Relaxed structures: SrRhAl4Si2

The amount of Ag in SrRhAl4Si2 was varied, by putting it in place of one Rh atom in cells of 64 and 32 atoms. In each cell the atoms and the lattice relaxed.

SrRhAl4Si2 (P4/mmm), relaxed in r2SCAN:
{"group": "P4/mmm", "cell": {"a": 4.2, "c": 8.325}, "sites": [["Al", "4i", 0, 0.5, 0.334], ["Rh", "1b", 0, 0, 0.5], ["Si", "2h", 0.5, 0.5, 0.1442], ["Sr", "1a", 0, 0, 0]]}

SrRhAl4Si2 (P4/mmm), relaxed in PBEsol:
{"group": "P4/mmm", "cell": {"a": 4.179, "c": 8.295}, "sites": [["Al", "4i", 0, 0.5, 0.3329], ["Rh", "1b", 0, 0, 0.5], ["Si", "2h", 0.5, 0.5, 0.1435], ["Sr", "1a", 0, 0, 0]]}

SrRhAl4Si2 (P4/mmm), relaxed in r2SCAN+SOC:
{"group": "P4/mmm", "cell": {"a": 4.2, "c": 8.325}, "sites": [["Al", "4i", 0, 0.5, 0.334], ["Rh", "1b", 0, 0, 0.5], ["Si", "2h", 0.5, 0.5, 0.1442], ["Sr", "1a", 0, 0, 0]]}

SrRhAl4Si2 (P4/mmm), relaxed in HSE06:
{"group": "P4/mmm", "cell": {"a": 4.184, "c": 8.34}, "sites": [["Al", "4i", 0, 0.5, 0.3336], ["Rh", "1b", 0, 0, 0.5], ["Si", "2h", 0.5, 0.5, 0.1435], ["Sr", "1a", 0, 0, 0]]}

Ag substituting for Rh in SrRhAl4Si2 (P4/mmm), 12.5% Ag, relaxed in r2SCAN:
{"group": "I4/mmm", "cell": {"a": 11.949, "c": 16.576}, "sites": [["Ag", "2a", 0, 0, 0], ["Al", "16m", 0.1246, 0.1246, 0.4172], ["Al", "16m", 0.1304, 0.1304, 0.0855], ["Al", "32o", 0.124, 0.3748, 0.4174], ["Rh", "2b", 0, 0, 0.5], ["Rh", "4c", 0, 0.5, 0], ["Rh", "8h", 0.2495, 0.2495, 0.5], ["Si", "16n", 0, 0.2496, 0.3221], ["Si", "16n", 0, 0.2501, 0.1772], ["Sr", "4d", 0, 0.5, 0.25], ["Sr", "4e", 0, 0, 0.2511], ["Sr", "8f", 0.25, 0.25, 0.25]]}

Ag substituting for Rh in SrRhAl4Si2 (P4/mmm), 12.5% Ag, relaxed in PBEsol:
{"group": "I4/mmm", "cell": {"a": 11.891, "c": 16.5}, "sites": [["Ag", "2a", 0, 0, 0], ["Al", "16m", 0.1247, 0.1247, 0.4165], ["Al", "16m", 0.1301, 0.1301, 0.0861], ["Al", "32o", 0.1239, 0.3748, 0.4167], ["Rh", "2b", 0, 0, 0.5], ["Rh", "4c", 0, 0.5, 0], ["Rh", "8h", 0.2495, 0.2495, 0.5], ["Si", "16n", 0, 0.2495, 0.3217], ["Si", "16n", 0, 0.2504, 0.1776], ["Sr", "4d", 0, 0.5, 0.25], ["Sr", "4e", 0, 0, 0.251], ["Sr", "8f", 0.25, 0.25, 0.25]]}

Ag substituting for Rh in SrRhAl4Si2 (P4/mmm), 12.5% Ag, relaxed in r2SCAN+SOC:
{"group": "I4/mmm", "cell": {"a": 11.952, "c": 16.563}, "sites": [["Ag", "2a", 0, 0, 0], ["Al", "16m", 0.1246, 0.1246, 0.4172], ["Al", "16m", 0.1304, 0.1304, 0.0854], ["Al", "32o", 0.124, 0.3748, 0.4174], ["Rh", "2b", 0, 0, 0.5], ["Rh", "4c", 0, 0.5, 0], ["Rh", "8h", 0.2494, 0.2494, 0.5], ["Si", "16n", 0, 0.2495, 0.322], ["Si", "16n", 0, 0.2501, 0.1772], ["Sr", "4d", 0, 0.5, 0.25], ["Sr", "4e", 0, 0, 0.251], ["Sr", "8f", 0.25, 0.25, 0.25]]}

Ag substituting for Rh in SrRhAl4Si2 (P4/mmm), 12.5% Ag, relaxed in HSE06:
{"group": "I4/mmm", "cell": {"a": 11.917, "c": 16.582}, "sites": [["Ag", "2a", 0, 0, 0], ["Al", "16m", 0.1246, 0.1246, 0.4171], ["Al", "16m", 0.1308, 0.1308, 0.0857], ["Al", "32o", 0.1238, 0.3748, 0.4173], ["Rh", "2b", 0, 0, 0.5], ["Rh", "4c", 0, 0.5, 0], ["Rh", "8h", 0.2494, 0.2494, 0.5], ["Si", "16n", 0, 0.2495, 0.3216], ["Si", "16n", 0, 0.2502, 0.1775], ["Sr", "4d", 0, 0.5, 0.25], ["Sr", "4e", 0, 0, 0.2509], ["Sr", "8f", 0.25, 0.25, 0.25]]}

Ag substituting for Rh in SrRhAl4Si2 (P4/mmm), 25% Ag, relaxed in r2SCAN:
{"group": "I4/mmm", "cell": {"a": 8.493, "c": 16.503}, "sites": [["Ag", "2a", 0, 0, 0], ["Al", "16n", 0, 0.2484, 0.4176], ["Al", "16n", 0, 0.26, 0.0855], ["Rh", "2b", 0, 0, 0.5], ["Rh", "4c", 0, 0.5, 0], ["Si", "16m", 0.2497, 0.2497, 0.3224], ["Sr", "4d", 0, 0.5, 0.25], ["Sr", "4e", 0, 0, 0.2514]]}

Ag substituting for Rh in SrRhAl4Si2 (P4/mmm), 25% Ag, relaxed in PBEsol:
{"group": "I4/mmm", "cell": {"a": 8.448, "c": 16.457}, "sites": [["Ag", "2a", 0, 0, 0], ["Al", "16n", 0, 0.2485, 0.4172], ["Al", "16n", 0, 0.2594, 0.086], ["Rh", "2b", 0, 0, 0.5], ["Rh", "4c", 0, 0.5, 0], ["Si", "16m", 0.2496, 0.2496, 0.3221], ["Sr", "4d", 0, 0.5, 0.25], ["Sr", "4e", 0, 0, 0.2517]]}

Ag substituting for Rh in SrRhAl4Si2 (P4/mmm), 25% Ag, relaxed in r2SCAN+SOC:
{"group": "I4/mmm", "cell": {"a": 8.492, "c": 16.5}, "sites": [["Ag", "2a", 0, 0, 0], ["Al", "16n", 0, 0.2484, 0.4176], ["Al", "16n", 0, 0.2599, 0.0855], ["Rh", "2b", 0, 0, 0.5], ["Rh", "4c", 0, 0.5, 0], ["Si", "16m", 0.2497, 0.2497, 0.3224], ["Sr", "4d", 0, 0.5, 0.25], ["Sr", "4e", 0, 0, 0.2515]]}

Ag substituting for Rh in SrRhAl4Si2 (P4/mmm), 25% Ag, relaxed in HSE06:
{"group": "I4/mmm", "cell": {"a": 8.472, "c": 16.51}, "sites": [["Ag", "2a", 0, 0, 0], ["Al", "16n", 0, 0.2481, 0.4176], ["Al", "16n", 0, 0.2608, 0.0858], ["Rh", "2b", 0, 0, 0.5], ["Rh", "4c", 0, 0.5, 0], ["Si", "16m", 0.2496, 0.2496, 0.3221], ["Sr", "4d", 0, 0.5, 0.25], ["Sr", "4e", 0, 0, 0.2513]]}
